Relaxed structures from a DFT study of S on As's site at the Ga core of the 90° Shockley partial in GaAs (F-43m)

They can include metastable forms and reference structures, such as a clean host or a free molecule. Learned potentials proposed many of the starting structures, and made any amorphous part.

The defect in the dipole's cell (As287Ga288S, charge +1), relaxed in r2SCAN:
576
Lattice="19.6274 -19.6999 0.0151 21.968 19.6999 -0.0305 0 0 16.0337" pbc="T T T"
Ga 22.722 -16.003 0.008
As 15.678 -13.527 0.011
As 22.623 -13.546 0.006
Ga 18.001 -12.708 0.011
As 10.972 -10.234 0.015
As 17.969 -10.248 0.008
Ga 20.291 -9.437 0.005
As 20.327 -6.978 0.006
As 27.2 -6.996 -0.002
Ga 22.646 -6.157 0.002
Ga 29.502 -6.205 0.018
Ga 8.581 -6.118 0.023
As 15.857 -3.683 0.01
As 22.771 -3.696 0.001
As 29.56 -3.746 0.012
Ga 3.776 -2.865 0.034
Ga 18.216 -2.863 0.004
Ga 25.09 -2.866 -0.007
As 18.55 -0.42 0.002
Ga 1.099 0.417 0.02
As 35.442 2.833 0.004
As 21.151 2.872 -0.003
As 14.368 3.006 -0.008
Ga 23.48 3.708 -0.006
Ga 37.754 3.715 -0.012
Ga 16.651 3.755 0
As 30.601 6.11 0.032
As 16.712 6.188 0.006
As 23.583 6.162 -0.002
Ga 19.005 6.992 -0.002
Ga 25.911 6.974 0.003
Ga 32.934 6.97 -0.003
As 12.129 9.408 -0.013
As 19.017 9.437 0.003
As 25.94 9.435 0
Ga 14.424 10.203 0.026
Ga 21.312 10.263 -0.004
Ga 28.264 10.257 0.014
As 21.265 12.718 -0.007
As 28.234 12.722 -0.002
Ga 16.679 13.464 -0.008
Ga 23.564 13.54 -0.005
As 23.448 15.996 -0.016
Ga 18.837 16.801 -0.017
As 3.444 -0.416 0.077
Ga 7.901 0.383 0.054
Ga 30.587 3.623 0.086
As 14.397 12.642 0.069
Ga 31.868 -3.016 0.215
Ga 13.899 0.627 0.272
As 32.427 -0.625 0.725
Ga 11.658 0.617 1.312
As 34.719 -0.614 1.742
As 12.235 -3.564 1.846
Ga 12.171 -6.046 1.942
As 28.794 -0.476 1.948
Ga 24.337 0.426 1.932
As 10.974 2.933 1.896
Ga 8.702 7.005 1.943
As 16.978 -16.812 2.012
Ga 19.284 -15.984 2.016
As 19.169 -13.532 2.012
As 26.046 -13.516 1.986
Ga 14.469 -12.738 2.016
Ga 21.476 -12.719 2.008
As 14.462 -10.254 2.009
As 21.44 -10.264 2.006
As 28.304 -10.264 1.987
Ga 30.611 -9.512 2
Ga 9.81 -9.384 2.03
Ga 16.8 -9.431 2.014
Ga 23.742 -9.441 2.006
As 30.601 -7.084 2.007
As 16.839 -6.962 2.018
As 23.77 -6.988 2.005
As 9.82 -6.891 2.018
Ga 19.181 -6.154 2.011
Ga 26.074 -6.18 2
As 5.013 -3.673 2.028
As 19.318 -3.694 2.02
As 26.17 -3.722 1.997
Ga 35.098 -3.034 2.009
Ga 21.655 -2.859 2.002
Ga 28.471 -2.934 2.012
Ga 14.688 -2.799 1.978
As 21.984 -0.411 1.984
Ga 17.514 0.415 2.03
Ga 39.266 0.435 1.972
As 4.235 2.869 1.999
As 17.724 2.871 2.003
As 24.643 2.873 1.987
Ga 34.152 3.582 2.008
Ga 6.492 3.744 1.958
Ga 20.027 3.7 2.003
Ga 27.013 3.67 1.998
Ga 13.216 3.825 1.968
As 27.088 6.14 2.001
As 34.097 6.086 1.993
As 13.271 6.24 2.001
As 20.129 6.154 2.002
Ga 29.434 6.945 2.042
Ga 15.575 6.986 2.01
Ga 22.435 6.987 2.003
As 15.577 9.42 2.025
As 22.466 9.445 2.002
As 29.458 9.434 2.016
Ga 17.865 10.24 2.008
Ga 24.779 10.27 2.003
As 17.822 12.688 2.008
As 24.75 12.73 1.998
Ga 20.104 13.524 1.999
Ga 27.065 13.567 2.006
As 19.991 15.978 1.987
Ga 22.268 16.818 1.987
As 21.952 19.275 1.986
Ga 32.884 -6.304 2.115
Ga 7.329 -2.789 2.056
As 15.222 -0.394 2.057
Ga 4.64 0.423 2.067
As 31.708 2.776 2.138
As 32.849 -3.872 2.239
As 7.024 -0.341 2.202
Ga 31.035 0.399 2.455
As 11.765 -0.361 3.635
Ga 11.186 -2.745 3.911
As 38.068 -0.425 3.914
Ga 27.65 0.405 3.902
Ga 35.685 0.422 3.879
Ga 9.858 3.8 3.924
As 9.846 6.23 3.94
As 20.437 -16.824 4.018
Ga 22.729 -15.997 4.022
As 15.673 -13.537 4.015
As 22.618 -13.548 4.014
Ga 17.998 -12.717 4.014
Ga 24.911 -12.731 4.007
As 10.977 -10.253 4.027
As 17.969 -10.258 4.012
As 24.865 -10.285 4.007
Ga 27.159 -9.485 3.997
Ga 13.301 -9.381 4.005
Ga 20.291 -9.445 4.01
As 27.157 -7.051 4.004
As 20.329 -6.987 4.009
As 13.319 -6.891 3.982
Ga 29.464 -6.337 4.011
Ga 22.643 -6.159 4.006
Ga 15.68 -6.106 4.019
Ga 8.662 -5.996 4.029
As 29.459 -3.921 4
As 36.227 -3.767 4.032
As 22.77 -3.703 4.001
As 15.779 -3.639 4.027
As 8.691 -3.49 4.034
Ga 3.775 -2.876 4.022
Ga 25.082 -2.879 3.997
Ga 18.169 -2.846 4.015
As 3.438 -0.423 4.02
As 25.354 -0.425 3.972
Ga 1.12 0.422 3.996
Ga 14.065 0.403 4.043
Ga 20.886 0.422 4.02
As 28.152 2.83 4.025
As 14.291 2.873 3.954
As 21.162 2.872 4.002
As 35.411 2.866 3.996
As 7.575 2.992 3.989
Ga 16.587 3.686 4
Ga 23.493 3.703 3.995
Ga 37.75 3.705 3.978
As 16.682 6.14 4.011
As 23.597 6.165 4
Ga 12.135 7.017 4.002
Ga 18.981 6.962 4.005
Ga 25.925 6.988 4.002
Ga 32.937 6.952 4.009
As 12.125 9.442 4.009
As 19.007 9.414 4.007
As 25.965 9.458 4.001
Ga 14.434 10.193 4.037
Ga 21.302 10.251 4.005
Ga 28.294 10.301 4.011
As 21.262 12.706 4.001
As 28.298 12.786 4.001
Ga 16.679 13.482 4.019
Ga 23.561 13.533 3.998
As 23.447 15.987 3.989
Ga 18.838 16.822 3.982
As 18.537 -0.405 4.071
Ga 30.57 3.614 4.133
As 30.595 6.102 4.073
As 14.415 12.622 4.078
Ga 31.666 -3.044 4.243
Ga 8.07 0.605 4.288
As 31.154 -0.639 4.772
Ga 10.311 0.604 5.316
As 28.852 -0.624 5.762
As 34.772 -0.476 5.927
Ga 39.243 0.423 5.928
As 10.944 2.922 5.904
As 16.955 -16.821 6.016
Ga 19.269 -15.996 6.021
As 19.159 -13.541 6.022
As 26.045 -13.514 6.026
Ga 14.506 -12.696 6.02
Ga 21.469 -12.728 6.021
As 21.431 -10.272 6.018
As 28.306 -10.266 6.001
As 14.481 -10.227 6.006
Ga 23.734 -9.451 6.009
Ga 30.606 -9.486 6.029
Ga 9.81 -9.388 6.032
Ga 16.816 -9.422 6.015
As 30.599 -7.057 6.038
As 16.853 -6.962 6.008
As 23.756 -7.001 6.012
As 9.821 -6.895 6.03
Ga 19.191 -6.154 6.012
Ga 26.06 -6.209 6.01
Ga 12.168 -6.048 6.008
As 26.13 -3.762 6.01
As 4.99 -3.703 6.019
As 19.331 -3.699 6
As 12.225 -3.561 6.007
Ga 28.426 -3.029 5.986
Ga 21.666 -2.865 6.005
Ga 35.07 -2.941 6.018
Ga 7.292 -2.808 6.032
As 22 -0.418 6.014
Ga 24.316 0.438 5.996
As 4.232 2.873 6.014
As 17.705 2.868 6.008
As 24.627 2.883 6.007
Ga 6.499 3.746 6.021
Ga 13.235 3.717 5.965
Ga 20.022 3.689 6.002
Ga 26.98 3.699 6.001
Ga 34.231 3.699 6.04
As 20.125 6.148 6.008
As 13.257 6.164 5.989
As 27.078 6.161 6.013
As 34.15 6.164 6.014
Ga 8.707 6.997 5.962
Ga 15.554 6.959 6.015
Ga 22.435 6.976 6.004
Ga 29.419 6.974 6.049
As 15.57 9.4 6.037
As 22.464 9.434 6.006
As 29.452 9.452 6.023
Ga 17.863 10.221 6.011
Ga 24.777 10.256 6.004
As 17.83 12.666 6.009
As 24.741 12.715 5.999
Ga 20.105 13.53 6.001
Ga 27.054 13.544 5.996
As 19.993 15.988 5.988
Ga 22.273 16.827 5.988
As 21.969 19.287 5.966
Ga 32.892 -6.292 6.092
Ga 14.646 -2.774 6.052
As 6.748 -0.401 6.098
Ga 4.465 0.413 6.057
Ga 17.346 0.424 6.067
As 32.861 -3.858 6.173
As 14.952 -0.328 6.187
As 31.907 2.828 6.152
Ga 32.548 0.445 6.461
As 10.199 -0.375 7.631
Ga 10.799 -2.749 7.9
As 25.514 -0.423 7.937
Ga 27.905 0.418 7.897
Ga 35.924 0.396 7.882
Ga 9.873 3.767 7.923
As 20.428 -16.826 8.028
Ga 22.722 -16.003 8.029
As 15.678 -13.527 8.027
As 22.623 -13.546 8.025
Ga 18.001 -12.708 8.028
Ga 24.906 -12.688 8.017
As 10.972 -10.233 8.046
As 17.969 -10.248 8.024
As 24.878 -10.244 8.016
Ga 13.311 -9.411 8.016
Ga 20.291 -9.437 8.022
Ga 27.181 -9.444 8.005
As 20.327 -6.978 8.021
As 27.2 -6.996 8.016
As 13.35 -6.937 7.992
Ga 22.646 -6.156 8.018
Ga 29.502 -6.205 8.035
Ga 8.583 -6.116 8.032
Ga 15.707 -6.14 8.018
As 36.218 -3.794 8.004
As 15.864 -3.684 7.989
As 22.771 -3.696 8.015
As 29.56 -3.746 8.029
Ga 3.784 -2.865 8.02
Ga 18.221 -2.863 8.009
Ga 25.09 -2.866 8.008
As 18.553 -0.419 8.012
As 38.219 -0.434 7.965
Ga 1.098 0.417 8.04
Ga 20.873 0.425 7.998
As 35.441 2.833 8.021
As 7.631 2.866 8.006
As 21.152 2.873 8.01
As 28.189 2.858 7.982
As 14.373 3.012 8.001
Ga 23.481 3.708 8.009
Ga 37.753 3.715 8.005
Ga 16.656 3.758 8.013
As 30.601 6.11 8.048
As 9.84 6.199 7.96
As 16.714 6.191 8.02
As 23.584 6.163 8.014
Ga 12.137 6.979 7.989
Ga 19.007 6.993 8.013
Ga 25.912 6.975 8.018
Ga 32.934 6.971 8.021
As 12.129 9.409 8.002
As 19.018 9.439 8.018
As 25.941 9.436 8.015
Ga 14.424 10.204 8.041
Ga 21.313 10.264 8.009
Ga 28.265 10.258 8.026
As 21.267 12.719 8.006
As 28.236 12.724 8.01
Ga 16.679 13.464 8.007
Ga 23.566 13.542 8
As 23.453 15.997 7.993
Ga 18.837 16.801 7.995
As 8.496 -3.662 8.076
As 3.443 -0.417 8.097
Ga 7.905 0.386 8.082
Ga 30.587 3.623 8.103
As 14.397 12.643 8.084
Ga 31.868 -3.016 8.232
Ga 13.927 0.63 8.265
As 32.427 -0.626 8.741
Ga 11.68 0.636 9.267
As 12.306 -3.576 9.804
As 34.719 -0.614 9.758
Ga 24.338 0.426 9.947
As 10.982 2.935 9.907
As 16.978 -16.813 10.028
Ga 19.283 -15.984 10.033
As 19.169 -13.532 10.029
As 26.046 -13.515 10.006
Ga 14.471 -12.741 10.033
Ga 21.476 -12.719 10.027
As 14.467 -10.258 10.024
As 21.44 -10.264 10.023
As 28.304 -10.265 10.005
Ga 30.612 -9.512 10.017
Ga 16.804 -9.432 10.031
Ga 23.742 -9.439 10.023
As 30.601 -7.085 10.024
As 16.846 -6.963 10.033
As 23.77 -6.987 10.021
As 9.811 -6.859 10.047
Ga 19.186 -6.152 10.027
Ga 26.074 -6.179 10.017
Ga 12.185 -6.06 9.974
As 4.964 -3.692 10.045
As 19.321 -3.692 10.03
As 26.169 -3.722 10.014
Ga 35.099 -3.035 10.024
Ga 21.657 -2.858 10.016
Ga 28.471 -2.934 10.03
Ga 14.766 -2.791 9.974
As 28.793 -0.476 9.965
As 21.985 -0.41 9.999
Ga 17.532 0.423 10.043
Ga 39.263 0.434 9.988
As 4.241 2.859 10.018
As 17.731 2.878 10.018
As 24.644 2.873 10.003
Ga 34.152 3.58 10.026
Ga 6.493 3.745 9.98
Ga 20.034 3.703 10.018
Ga 27.014 3.671 10.014
Ga 13.223 3.831 9.976
As 27.089 6.141 10.017
As 34.099 6.083 10.013
As 13.273 6.245 10.015
As 20.13 6.156 10.018
Ga 8.703 7.004 9.961
Ga 15.578 6.989 10.024
Ga 22.436 6.985 10.018
As 15.577 9.422 10.041
As 22.463 9.442 10.017
As 29.457 9.435 10.032
Ga 17.866 10.242 10.024
Ga 24.774 10.262 10.016
As 17.822 12.688 10.023
As 24.733 12.722 10.01
Ga 20.104 13.524 10.012
Ga 27.044 13.551 10.006
As 19.988 15.977 9.999
Ga 22.264 16.817 9.995
As 21.948 19.274 10.002
Ga 9.805 -9.372 10.058
Ga 32.885 -6.305 10.131
Ga 7.264 -2.829 10.103
As 15.239 -0.377 10.068
Ga 4.645 0.409 10.091
Ga 29.436 6.945 10.058
As 7.042 -0.369 10.238
As 31.708 2.775 10.155
As 32.849 -3.873 10.256
Ga 31.035 0.399 10.472
As 11.816 -0.25 11.64
Ga 11.747 -2.616 11.921
As 38.067 -0.427 11.931
Ga 27.65 0.405 11.919
Ga 35.684 0.419 11.896
Ga 9.863 3.796 11.941
As 20.436 -16.824 12.035
Ga 22.732 -16.003 12.038
As 22.618 -13.552 12.031
As 15.675 -13.539 12.032
Ga 17.999 -12.718 12.031
Ga 24.909 -12.729 12.024
As 10.978 -10.251 12.044
As 17.972 -10.259 12.029
As 24.864 -10.283 12.024
Ga 27.159 -9.485 12.014
Ga 13.307 -9.392 12.022
Ga 20.293 -9.444 12.027
As 27.157 -7.051 12.021
As 20.331 -6.986 12.026
As 13.338 -6.9 12
Ga 29.464 -6.338 12.028
Ga 22.645 -6.157 12.023
Ga 15.698 -6.105 12.036
Ga 8.579 -6.036 12.048
As 29.459 -3.922 12.017
As 36.227 -3.768 12.049
As 22.768 -3.702 12.019
As 15.806 -3.637 12.046
Ga 3.738 -2.882 12.037
Ga 25.081 -2.878 12.014
Ga 18.19 -2.842 12.033
As 3.429 -0.429 12.036
As 25.353 -0.424 11.989
Ga 1.112 0.423 12.013
Ga 20.891 0.423 12.038
As 28.152 2.83 12.041
As 14.312 2.914 11.972
As 21.164 2.873 12.019
As 35.412 2.863 12.013
As 7.581 2.984 12.006
Ga 16.609 3.705 12.018
Ga 23.494 3.702 12.012
Ga 37.751 3.703 11.995
As 9.848 6.226 11.956
As 16.688 6.153 12.028
As 23.595 6.162 12.017
Ga 32.937 6.95 12.026
Ga 12.137 7.016 12.018
Ga 18.987 6.967 12.022
Ga 25.922 6.981 12.019
As 12.125 9.441 12.025
As 19.006 9.417 12.023
As 25.954 9.449 12.018
Ga 21.301 10.249 12.022
Ga 28.282 10.277 12.028
As 21.255 12.704 12.017
As 28.244 12.761 12.018
Ga 16.68 13.481 12.036
Ga 23.553 13.526 12.014
As 23.421 15.979 12.005
Ga 18.839 16.82 11.998
S 8.438 -3.608 12.066
As 18.543 -0.4 12.09
Ga 14.128 0.462 12.062
Ga 30.57 3.613 12.15
As 30.595 6.101 12.09
Ga 14.434 10.193 12.054
As 14.415 12.622 12.095
Ga 31.666 -3.045 12.26
Ga 8.092 0.6 12.304
As 31.154 -0.64 12.788
Ga 10.316 0.599 13.37
As 28.853 -0.624 13.779
As 34.773 -0.478 13.944
Ga 39.24 0.423 13.946
As 10.951 2.924 13.923
As 16.955 -16.821 14.034
Ga 19.268 -15.996 14.037
As 19.159 -13.541 14.039
As 26.045 -13.514 14.04
Ga 14.508 -12.699 14.036
Ga 21.469 -12.728 14.036
As 21.431 -10.272 14.034
As 28.307 -10.268 14.017
As 14.485 -10.23 14.024
Ga 23.733 -9.45 14.026
Ga 30.606 -9.487 14.046
Ga 9.805 -9.379 14.037
Ga 16.819 -9.423 14.031
As 16.86 -6.962 14.027
As 23.756 -7 14.029
As 9.809 -6.866 14.036
Ga 19.196 -6.152 14.03
Ga 26.06 -6.209 14.027
Ga 12.18 -6.063 14.01
As 26.129 -3.762 14.027
As 4.923 -3.728 14.04
As 19.331 -3.697 14.027
Ga 28.426 -3.029 14.002
Ga 7.203 -2.859 14.033
Ga 21.666 -2.864 14.026
Ga 35.072 -2.943 14.035
As 22 -0.418 14.034
Ga 24.316 0.438 14.015
As 4.236 2.865 14.029
As 17.709 2.873 14.028
As 24.627 2.883 14.025
Ga 6.5 3.747 14.033
Ga 13.241 3.722 13.992
Ga 20.026 3.69 14.021
Ga 26.981 3.699 14.019
As 20.124 6.148 14.026
As 13.257 6.167 14.008
As 27.077 6.161 14.031
As 34.152 6.161 14.028
Ga 8.709 6.994 13.978
Ga 15.556 6.961 14.035
Ga 22.434 6.972 14.022
As 22.458 9.429 14.024
As 29.45 9.452 14.041
Ga 17.863 10.221 14.029
Ga 24.77 10.246 14.025
As 17.829 12.666 14.028
As 24.721 12.703 14.021
Ga 20.104 13.529 14.021
Ga 27.028 13.523 14.03
As 19.989 15.987 14.008
Ga 22.267 16.827 14.011
As 21.965 19.286 13.983
As 30.599 -7.058 14.055
Ga 32.893 -6.293 14.109
As 12.28 -3.568 14.073
Ga 14.71 -2.761 14.088
As 6.758 -0.43 14.091
Ga 4.471 0.401 14.067
Ga 17.353 0.43 14.088
Ga 34.232 3.696 14.055
Ga 29.42 6.972 14.067
As 15.57 9.402 14.055
As 32.862 -3.858 14.19
As 14.957 -0.312 14.214
As 31.907 2.828 14.169
Ga 32.548 0.444 14.478
As 10.203 -0.377 15.669
Ga 10.797 -2.752 15.938
Ga 27.905 0.418 15.914
Ga 35.924 0.395 15.9
Ga 9.873 3.764 15.942
As 20.428 -16.825 16.043
Ga 24.906 -12.688 16.032
As 24.878 -10.244 16.032
Ga 13.311 -9.411 16.03
Ga 27.181 -9.444 16.021
As 13.349 -6.936 16.005
Ga 15.706 -6.139 16.031
As 36.218 -3.794 16.023
As 8.491 -3.664 16.017
As 25.515 -0.423 15.955
As 38.219 -0.434 15.984
Ga 20.87 0.424 16.018
As 7.629 2.864 16.011
As 28.189 2.858 16
As 9.839 6.197 15.977
Ga 12.136 6.978 16.01
